Relaxed point defects in CrSi2 (I4/mmm)

Each is one defect in a periodic cell, named by the atoms that it adds and removes. Nearby atoms may have rearranged, and its site needn't be the most stable one. Unless it was free, the lattice is the bulk crystal's, which may come from another functional.

Ge in place of one Si atom (Cr20GeSi39), relaxed in r2SCAN:
60
Lattice="3.0535 9.1605 0 9.1605 -3.0535 0 -6.107 -3.0535 -7.4717" pbc="T T T"
Cr -3.053 -3.054 -7.471
Cr 3.054 -3.053 -7.471
Cr 0 0 -7.47
Cr -3.054 3.053 -7.471
Cr 3.053 3.054 -7.471
Si 1.503 -4.556 -6.269
Si -4.556 -1.503 -6.269
Si -1.527 -1.526 -6.256
Si 1.526 -1.527 -6.256
Si 4.58 -1.527 -6.256
Si -1.526 1.527 -6.256
Si 1.527 1.526 -6.256
Si 4.556 1.503 -6.269
Si -1.503 4.556 -6.269
Si 1.527 4.58 -6.256
Si 3.053 -3.051 -4.95
Si 0 0 -4.95
Si 6.107 -0.002 -4.95
Si 3.051 3.053 -4.95
Ge 6.107 3.053 -4.964
Si 0.002 6.107 -4.95
Si -0.005 -3.048 -4.947
Si -3.048 0.005 -4.947
Si 3.048 -0.005 -4.947
Si 0.005 3.048 -4.947
Cr -1.526 -1.526 -3.736
Cr 1.526 -1.526 -3.736
Cr 4.58 -1.527 -3.735
Cr -1.526 1.526 -3.736
Cr 1.526 1.526 -3.736
Cr 4.567 1.514 -3.724
Cr 7.646 1.514 -3.724
Cr 1.527 4.58 -3.735
Cr 4.568 4.593 -3.724
Cr 7.647 4.593 -3.724
Si 6.107 -3.051 -2.519
Si 0 0 -2.521
Si 3.053 -0.002 -2.519
Si 6.107 0 -2.52
Si 0.002 3.053 -2.519
Si 3.053 3.054 -2.52
Si 6.107 3.053 -2.494
Si 9.161 3.053 -2.52
Si 3.051 6.107 -2.519
Si 6.107 6.107 -2.52
Si 4.58 -1.527 -1.216
Si 7.636 -1.529 -1.22
Si 1.525 1.524 -1.22
Si 4.576 1.525 -1.216
Si 7.636 1.523 -1.216
Si 1.527 4.58 -1.216
Si 4.578 4.584 -1.216
Si 7.638 4.582 -1.216
Si 10.689 4.583 -1.22
Si 4.578 7.636 -1.22
Cr 0 0 -0.023
Cr 6.104 0.002 -0.002
Cr 3.056 3.057 -0.002
Cr 9.158 3.05 -0.002
Cr 6.11 6.105 -0.002
